Relaxed structures: amorphous Sb36As32Se32

A learned potential made each cell by melting and quenching, and DFT then relaxed it at 0 K.

A cell of the glass, with its volume free (32 As, 36 Sb and 32 Se atoms), relaxed in r2SCAN+rVV10:
100
Lattice="14.2214 0 0 0 14.2214 0 0 0 14.2214" pbc="T T T"
Sb 10.68 1.458 0.18
Se 6.06 12.497 0.188
Sb 10.267 6.983 0.367
Sb 13.309 9.626 0.424
Se 6.229 4.371 0.632
Sb 9.632 12.177 0.671
Se 12.825 2.825 0.92
Sb 3.226 5.85 0.985
Sb 6.494 1.838 1.118
Se 1.078 7.283 1.109
Sb 0.402 0.893 1.251
Se 11.789 13.569 1.411
Sb 4.558 10.822 1.619
As 2.514 12.583 1.839
Se 2.207 2.739 2.012
Se 6.471 7.694 2.137
As 8.95 2.107 2.215
Se 11.893 6.364 2.298
As 9.75 10.051 2.363
Sb 7.78 5.436 2.571
Se 13.369 10.484 2.864
As 8.817 14.068 3.128
Sb 0.419 4.313 3.17
As 5.551 1.971 3.629
Sb 0.904 7.808 3.728
Se 0.162 0.189 3.801
Se 5.885 11.249 3.82
Sb 7.609 9.294 3.865
As 11.482 2.995 4.028
As 10.218 6.712 3.974
Se 2.967 9.362 3.989
Sb 2.974 0.655 4.084
Sb 1.433 11.549 4.137
Sb 11.262 0.141 4.309
Se 2.329 5.649 4.446
Sb 5.688 4.47 4.476
Sb 10.946 11.055 4.539
Sb 7.055 0.245 5.07
As 13.658 3.02 5.316
As 10.004 4.484 5.316
Sb 11.804 8.311 5.391
Se 3.337 12.827 5.742
As 13.298 5.393 5.891
Se 8.898 11.663 6.164
Se 2.591 2.285 6.368
Sb 8.654 2.085 6.661
As 4.63 7.516 6.675
Se 6.467 3.675 6.787
As 7.141 7.256 6.94
Se 0.606 8.37 6.868
Se 11.235 0.402 6.999
Sb 0.896 0.415 7.283
As 11.361 5.026 7.338
Sb 1.187 5.882 7.509
Se 10.674 7.355 7.554
As 6.097 10.679 7.6
Se 12.65 11.187 7.749
Sb 4.569 1.035 7.878
Sb 2.014 10.334 7.916
Sb 10.36 12.491 8.176
As 4.346 5.579 8.325
As 7.88 9.163 8.4
As 4.373 9.166 8.483
Se 7.747 0.435 8.575
Se 14.065 2.319 8.775
As 6.79 5.896 8.996
Sb 2.633 13.651 9.418
Se 13.999 5.783 9.751
Sb 6 12.272 9.81
Sb 12.718 9.646 9.891
Sb 12.461 0.612 10.063
As 4.862 2.586 10.062
Sb 7.613 2.574 10.145
As 10.121 5.525 10.239
As 3.73 6.938 10.29
As 6.649 8.052 10.282
Se 1.144 9.684 10.362
Se 10.658 2.227 10.72
As 10.286 7.89 11.09
Sb 1.819 1.687 11.197
Se 8.073 11.393 11.186
Sb 1.32 6.96 11.446
Se 4.265 11.001 11.36
As 5.093 0.562 11.56
As 12.155 11.755 11.557
As 8.307 5.078 11.901
As 0.297 12.498 11.852
Sb 11.948 4.587 11.977
Sb 4.599 5.146 12.048
Se 7.333 1.218 12.346
As 8.116 7.561 12.268
As 13.903 0.576 12.399
As 12.105 7.312 12.699
Sb 6.322 10.403 12.869
Se 2.201 4.574 13.065
Se 3.426 0.99 13.24
As 11.098 10.482 13.366
Se 4.461 7.386 13.488
As 9.898 4.444 13.72
Sb 1.453 11.163 13.905

A cell of the glass, with its volume free (32 As, 36 Sb and 32 Se atoms), relaxed in r2SCAN+rVV10:
100
Lattice="14.1262 0 0 0 14.1262 0 0 0 14.1262" pbc="T T T"
Se 6.528 2.912 0.117
Se 3.772 6.242 0.128
Se 3.257 9.884 0.065
Sb 1.965 2.5 0.178
Sb 13.599 12.138 0.227
Sb 11.551 1.657 0.451
Sb 6.734 11.138 0.753
As 0.223 4.317 1.184
Sb 2.918 12.419 1.196
As 8.196 13.376 1.22
Sb 5.918 0.698 1.55
Sb 4.676 4.132 1.607
Se 10.501 5.749 1.584
Sb 3.827 8.045 2.006
Se 0.005 10.284 1.976
Se 9.384 2.234 2.159
Se 8.326 9.599 2.249
Se 2.135 1.111 2.392
As 12.545 13.453 2.386
Sb 12.348 7.442 2.503
As 10.174 11.171 2.565
As 13.018 2.935 2.73
As 6.425 5.832 2.787
As 1.352 7.462 2.973
Se 4.675 12.478 3.105
As 1.902 5.098 3.173
As 0.01 0.873 3.487
As 8.575 12.729 3.617
Sb 10.217 4.348 3.749
As 13.398 11.615 3.912
Sb 10.186 0.657 4.189
Se 4.764 2.548 4.216
As 7.475 4.241 4.337
As 11.538 10.018 4.254
Se 2.756 10.373 4.531
As 5 6.548 4.65
Sb 5.434 10.091 4.801
Sb 0.088 4.336 4.93
Se 12.446 6.309 4.853
As 1.232 8.629 5.187
Sb 6.107 0.13 5.327
Sb 3.674 4.376 5.633
Se 8.919 8.432 5.595
Sb 2.041 13.096 5.854
Se 8.334 1.458 5.975
As 6.931 5.854 6.179
Se 12.249 13.266 6.424
Se 11.852 2.881 6.495
Se 6.363 11.852 6.514
Sb 10.343 10.399 6.612
Se 1.314 1.3 6.862
Se 5.173 8.835 7.098
Sb 2.779 7.445 7.185
Sb 14.078 11.532 7.157
As 4.745 0.946 7.525
As 5.65 4.186 7.534
Sb 9.865 6.963 7.545
As 12.083 8.542 7.568
Sb 9.833 3.39 8.026
As 3.648 12.874 8.04
Sb 13.133 1.055 8.076
Se 0.473 5.926 8.102
Sb 9.174 13.352 8.314
Sb 2.084 3.966 8.872
As 2.045 9.329 8.971
As 4.285 5.541 9.123
As 6.515 1.366 9.183
As 8.74 8.644 9.335
Sb 4.437 10.497 9.313
Se 0.016 12.759 9.526
As 10.357 1.295 9.606
Se 11.357 4.813 9.724
As 6.707 7.421 9.804
Se 10.655 11.758 9.788
As 7.03 13.177 9.909
As 7.529 5.103 10.025
As 2.229 13.697 9.972
Sb 12.447 9.113 10.146
Se 4.851 1.947 10.818
Sb 13.936 6.717 10.811
As 2.227 7.893 10.965
As 10.223 7.986 11.169
Se 8.864 2.193 11.325
Sb 13.432 2.685 11.341
Se 3.08 11.939 11.332
Se 1.545 4.099 11.428
Sb 5.349 4.449 11.43
Sb 9.682 5.387 11.717
Sb 10.983 13.397 11.812
Sb 6.109 8.468 12.24
Sb 8.142 13.983 12.214
As 7.889 10.5 12.48
Sb 1.01 9.58 12.666
Se 0.175 0.915 13.142
Se 11.278 11.34 13.432
Sb 12.18 4.243 13.492
Se 13.786 7.567 13.57
Se 7.605 6.939 13.73
Sb 9.545 8.796 13.706
Se 4.625 13.597 13.719

A cell of the glass, with its volume free (32 As, 36 Sb and 32 Se atoms), relaxed in r2SCAN+rVV10:
100
Lattice="14.2111 0 0 0 14.2111 0 0 0 14.2111" pbc="T T T"
As 8.703 3.938 0.206
Sb 12.899 0.438 0.258
Sb 3.582 2.09 0.317
Sb 9.994 7.879 0.476
As 7.9 1.605 0.578
As 6.435 4.811 0.639
Sb 2.289 9.027 0.827
Se 1.051 5.592 1.056
Se 6.269 9.018 1.151
Se 12.512 8.576 1.268
Se 7.604 12.607 1.578
As 5.872 2.574 1.684
Se 10.33 4.611 1.818
Se 13.512 2.543 1.884
As 10.912 13.997 1.922
As 14.042 12.381 2.065
As 11.689 11.72 2.591
As 3.577 13.878 2.663
As 4.131 6.464 2.796
Sb 6.783 6.237 2.866
Sb 1.364 10.456 3.167
As 8.454 11.017 3.213
Sb 5.878 10.318 3.414
Sb 12.498 7.242 3.465
Sb 0.833 4.79 3.589
As 3.471 4.252 3.666
Sb 0.423 0.188 3.757
As 11.815 0.697 4.035
As 3.512 11.944 3.991
Sb 8.236 0.708 4.06
Se 0.85 7.423 4.109
Sb 5.244 1.07 4.21
Sb 9.777 4.561 4.396
Se 9.525 7.173 4.376
As 7.166 4.165 4.549
Se 12.095 9.388 4.923
As 11.329 12.627 4.908
As 3.819 7.596 5.01
As 8.799 12.507 5.13
As 6.09 8.462 5.385
Se 0.985 12.633 5.702
Sb 3.837 5.135 6.2
Se 2.485 1.89 6.346
Se 5.323 13.581 6.306
Se 8.666 1.596 6.473
Sb 14.167 9.24 6.534
Se 12.962 2.587 6.642
Se 1.289 5.271 6.75
Sb 7.069 5.806 6.822
As 11.693 5.958 6.794
As 9.528 7.167 6.905
Sb 12.946 13.557 7.437
Sb 6.244 1.791 7.466
Sb 2.705 13.76 7.463
Se 2.894 9.641 7.615
Sb 10.464 9.882 7.6
Sb 5.517 10.04 7.6
Sb 0.878 2.971 8.114
Sb 11.119 3.721 8.181
Se 13.139 11.076 8.378
Sb 13.316 7.195 8.563
Se 7.502 4.121 8.808
Se 8.428 10.873 8.939
As 6.225 7.821 8.957
Se 10.786 14.099 9.036
Se 0.569 0.181 9.178
As 6.54 0.063 9.5
As 3.911 2.953 9.727
Sb 3.943 6.707 9.669
As 9.556 7.143 9.669
As 11.437 8.669 9.782
Sb 2.24 11.107 9.765
Se 12.501 4.265 10.273
As 4.255 0.587 10.363
Se 4.725 11.124 10.582
Sb 7.879 8.923 10.778
Sb 10.783 12.135 10.793
As 8.329 1.083 10.912
Sb 12.658 1.43 10.985
Sb 5.625 4.613 10.987
As 1.14 9.005 11.014
Sb 2.007 4.077 11.255
Sb 9.576 5.349 11.728
As 3.051 7.826 11.944
Se 12.92 13.014 12.084
Se 8.902 13.34 12.212
As 4.793 9.509 12.349
Se 0.828 2.055 12.445
As 6.836 2.034 12.596
Sb 4.99 0.166 12.903
Se 7.707 6.808 12.909
Se 11.484 6.6 12.977
Se 2.116 12.274 12.985
Se 11.243 2.056 13.121
Se 3.76 4.443 13.215
Sb 0.348 10.333 13.267
Se 9.892 10.297 13.63
Sb 7.354 10.956 13.799
Sb 13.571 4.055 14.038
As 3.856 11.003 14.137

A cell of the glass, with its volume free (32 As, 36 Sb and 32 Se atoms), relaxed in r2SCAN+rVV10:
100
Lattice="14.2335 0 0 0 14.2335 0 0 0 14.2335" pbc="T T T"
Sb 3.709 2.718 0.018
Sb 1.785 9.574 0.026
Sb 8.176 5.064 0.099
Sb 13.842 13.283 0.341
As 12.286 5.412 0.484
As 10.515 12.029 0.537
Sb 9.923 8.608 0.726
Se 7.05 12.282 1.239
Sb 13.159 7.83 1.298
As 3.944 10.459 1.429
Se 1.509 7.481 1.521
As 2.527 0.916 1.647
As 10.164 6.038 1.569
Se 11.516 13.988 1.602
Sb 0.018 1.824 2.026
As 4.975 3.471 2.224
Sb 6.593 8.74 2.22
As 0.1 11.375 2.245
Sb 5.832 0.175 2.26
Se 0.86 4.238 2.329
Sb 4.603 5.999 2.836
As 8.938 9.855 2.939
Sb 2.603 12.101 3.046
As 8.327 0.952 3.062
Se 7.155 6.399 3.395
Se 7.889 3.275 3.518
Sb 2.946 2.609 3.749
Se 11.828 3.519 3.992
Sb 13.105 12.853 4.2
Sb 13.431 5.548 4.364
Se 0.273 0.847 4.465
Sb 10.008 8.037 4.558
Se 5.402 9.512 4.892
Sb 9.672 4.382 5.146
Se 11.652 10.132 5.117
As 8.293 13.993 5.243
Se 4.497 1.015 5.264
Se 3.879 5.32 5.251
Se 1.469 8.399 5.29
As 10.63 0.635 5.561
Sb 2.988 10.637 5.632
Se 0.646 4.321 6.215
Se 0.465 12.042 6.229
Sb 7.092 11.168 6.328
Sb 6.096 7.139 6.378
Sb 5.469 3.061 6.473
Se 12.066 6.578 6.507
As 8.557 8.55 6.701
Sb 13.988 9.555 6.944
As 7.644 1.384 7.038
As 9.867 2.488 7.061
Se 5.124 12.711 7.058
Sb 10.322 11.202 7.209
Se 11.45 13.559 7.425
Sb 2.361 6.546 7.493
As 2.137 1.564 7.999
Sb 12.959 4.582 8.051
Se 7.387 5.1 8.053
Se 4.528 8.084 8.301
Sb 9.353 6.774 8.518
As 4.287 2.425 8.874
Se 1.503 10.027 8.978
As 7.341 10.63 9.034
Se 8.132 0.334 9.141
As 11.704 9.739 9.094
As 2.281 13.555 9.073
Sb 14.178 6.894 9.313
As 14.035 13.544 9.312
As 3.41 4.661 9.447
Sb 4.894 11.644 9.54
As 0.56 2.653 9.645
As 9.147 11.881 10.269
Sb 13.819 11.037 10.435
Sb 7.951 8.372 10.474
Sb 5.588 5.781 10.7
Sb 6.099 14.054 10.799
Sb 8.903 3.54 11.094
As 10.211 9.781 11.091
As 0.13 0.835 11.271
Se 12.033 3.643 11.274
As 1.957 3.903 11.266
As 2.524 0.177 11.402
Se 6.275 3.487 11.675
As 0.843 6.105 11.679
Se 11.032 0.166 11.944
Sb 3.045 8.338 11.918
Se 9.139 6.01 12.053
Sb 12.334 6.217 12.116
As 7.566 12.172 12.113
Se 5.111 10.055 12.156
Se 1.887 12.324 12.533
As 11.933 12.309 12.761
Se 4.362 6.375 12.993
Se 13.322 8.879 13.187
Sb 11.729 2.265 13.485
As 9.067 2.607 13.612
Sb 4.427 12.114 13.65
Se 7.533 8.442 13.996
As 8.634 13.441 13.975
Se 5.811 1.188 14.067

A cell of the glass, with its volume free (32 As, 36 Sb and 32 Se atoms), relaxed in r2SCAN+rVV10:
100
Lattice="14.299 0 0 0 14.299 0 0 0 14.299" pbc="T T T"
Se 5.695 6.077 0.014
As 9.055 12.623 0.381
Se 11.326 6.77 0.679
Se 3.448 0.097 0.992
As 2.231 7.275 0.98
As 0.887 9.375 0.985
Sb 4.775 8.101 1.405
Se 8.027 1.805 1.477
Sb 10.05 10.533 1.711
As 11.742 0.106 1.805
Sb 10.498 4.693 1.936
As 2.996 12.281 2.047
Sb 3.349 3.733 2.245
As 12.288 12.016 2.36
Sb 1.637 1.391 2.452
Se 5.27 11.566 2.523
Sb 9.174 14.111 2.663
Sb 14.029 6.184 3.174
Sb 7.583 3.627 3.346
As 12.651 3.874 3.36
Sb 5.195 2.049 3.677
Se 8.516 11.083 3.799
Se 9.847 6.228 4.058
Se 3.091 8.764 4.346
Sb 2.135 5.147 4.505
Sb 11.398 8.984 4.489
As 2.749 0.189 4.631
Sb 7.404 8.8 4.712
Sb 0.672 9.893 4.661
Sb 12.956 0.603 4.907
Sb 4.219 11.094 4.934
Se 9.149 2.526 5.117
As 0.72 13.199 5.102
As 11.05 12.979 5.16
As 13.547 7.65 5.413
Sb 11.027 4.374 5.503
As 0.74 3.159 5.564
Se 6.28 14.036 5.801
As 12.413 11.098 5.851
As 4.528 3.19 6.024
Se 5.549 6.83 6.054
Se 9.582 8.253 6.34
As 2.542 1.778 6.501
As 6.201 10.246 6.611
As 7.684 12.299 6.9
Se 1.35 10.362 7.219
Se 12.332 1.535 7.275
Sb 6.159 1.63 7.545
As 14.294 4.449 7.542
Sb 1.649 6.546 7.514
As 0.813 12.752 7.526
Sb 10.327 14.105 7.475
As 9.5 10.183 7.849
Se 8.549 5.731 7.96
Sb 3.482 12.679 7.968
As 11.919 10.393 8.132
As 3.364 4.629 8.362
Sb 6.419 7.224 8.368
Sb 11.807 6.495 8.685
Se 4.254 0.63 9.074
As 11.696 12.59 9.235
Sb 7.304 12.949 9.618
Se 11.365 4.066 9.725
Se 14.226 6.952 9.651
Sb 8.732 3.984 9.897
Se 4.913 5.617 9.919
Se 0.777 1.422 9.971
Sb 1.26 3.999 9.976
As 2.618 9.313 10.013
As 9.057 9.228 10.068
Se 9.372 0.975 10.368
Se 6.052 10.601 10.351
Sb 0.055 9.801 10.619
Se 11.071 8.008 10.721
Sb 3.141 11.847 10.734
Sb 9.67 11.812 10.861
Se 0.584 12.349 11.144
Sb 5.574 2.514 11.211
As 3.83 8.211 11.862
Sb 2.194 0.668 12.112
Sb 12.952 2.083 12.153
As 8.65 5.29 12.244
Sb 6.817 7.245 12.249
Se 3.3 3.049 12.43
Se 6.068 0.294 12.492
Sb 11.62 5.394 12.721
Sb 8.576 1.246 12.845
Se 14.085 4.348 12.834
Se 2.223 6.722 12.921
Sb 6.444 11.19 12.905
As 7.182 3.553 13.138
Sb 13.892 8.39 13.128
Se 11.861 10.128 13.327
Se 7.968 9.204 13.625
As 4.223 9.807 13.701
Se 10.966 3.013 13.755
As 11.165 13.641 13.799
Se 0.255 0.883 13.853
As 2.268 11.151 14.221
As 13.003 12.012 14.246

A cell of the glass, with its volume free (32 As, 36 Sb and 32 Se atoms), relaxed in r2SCAN+rVV10:
100
Lattice="14.1759 0 0 0 14.1759 0 0 0 14.1759" pbc="T T T"
Sb 13.213 2.857 0.097
Sb 9.269 0.209 0.278
As 6.463 0.344 0.303
Sb 2.033 4.659 0.52
Se 8.012 5.687 0.674
Sb 0.173 0.04 1.398
Se 11.09 3.492 1.469
As 5.402 3.456 1.582
Se 13.592 7.905 1.628
Se 11.938 11.003 1.608
Se 4.146 12.321 1.593
As 3.148 2.529 1.756
As 3.655 6.336 1.798
Sb 1.932 8.459 1.941
As 6.564 1.443 2.488
Sb 6.225 11.17 2.488
Se 9.173 8.556 2.608
Se 9.816 0.054 2.833
Sb 9.582 11.626 2.774
Sb 14.115 11.734 2.935
Se 4.991 8.997 3.135
Sb 12.076 6.335 3.251
Sb 4.501 0.016 3.548
Se 14.12 4.675 3.581
Sb 13.149 1.33 3.716
Sb 6.998 7.334 3.709
Sb 2.785 3.468 4.31
Se 9.585 5.238 4.556
As 1.657 8.128 4.586
Se 1.387 1.268 4.75
Se 6.281 12.717 4.888
As 12.886 13.101 4.878
Sb 6.843 3.682 5.019
As 13.673 9.296 5.071
Se 10.401 11.314 5.246
Se 2.632 11.277 5.32
As 0.825 5.95 5.506
Se 4.783 6.122 5.489
Se 4.703 2.226 5.684
Sb 9.981 8.805 5.679
As 12.771 7.078 5.796
Se 7.41 8.757 5.861
Se 8.486 1.868 6.001
Sb 3.795 8.712 6.198
Sb 10.431 3.623 6.312
Sb 0.697 12.949 6.672
Sb 4.312 12.67 6.804
Sb 6.72 5.574 7.264
Sb 14.164 2.702 7.426
Sb 0.101 10.197 7.541
Se 2.186 7.71 7.915
As 11.845 11.17 8.059
Sb 9.969 13.655 8.108
As 8.279 11.501 8.21
Sb 3.068 4.834 8.323
As 9.975 9.596 8.283
Se 13.198 0.489 8.381
Se 9.596 4.993 8.389
Se 5.015 10.729 8.391
Se 6.148 0.318 8.609
Se 2.268 2.273 8.622
As 8.262 1.498 8.918
Se 5.472 4.204 9.122
As 13.153 4.58 9.167
Se 2.973 13.326 9.593
Sb 2.609 10.729 9.868
Sb 10.944 3.365 10.04
Sb 11.242 7.734 10.213
Se 13.953 8.115 10.173
As 12.028 11.424 10.533
As 8.5 11.689 10.65
Sb 0.93 0.573 10.724
As 2.038 5.635 10.763
As 4.643 7.515 10.805
As 10.422 13.318 10.762
As 0.196 12.084 10.862
Sb 6.769 9.233 11.029
Sb 6.387 13.444 10.991
As 0.299 3.899 11.09
Se 8.435 7.251 11.266
Se 8.083 1.188 11.412
As 4.296 2.189 11.882
As 11.002 5.304 11.929
As 11.31 9.615 12.151
Se 12.303 1.426 12.344
As 3.507 4.497 12.399
As 5.589 5.843 12.393
As 3.447 10.747 12.429
As 3.156 8.305 12.629
Sb 13.774 8.665 12.736
As 13.253 5.178 12.882
Se 2.582 0.981 13.008
Sb 0.803 11.34 13.322
As 6.201 2.605 13.52
Sb 9.41 3.818 13.692
Se 9.055 11.737 13.831
Sb 7.032 9.839 13.892
Sb 12.207 13.129 13.956
Sb 9.222 7.88 14.064
As 4.95 7.486 14.157
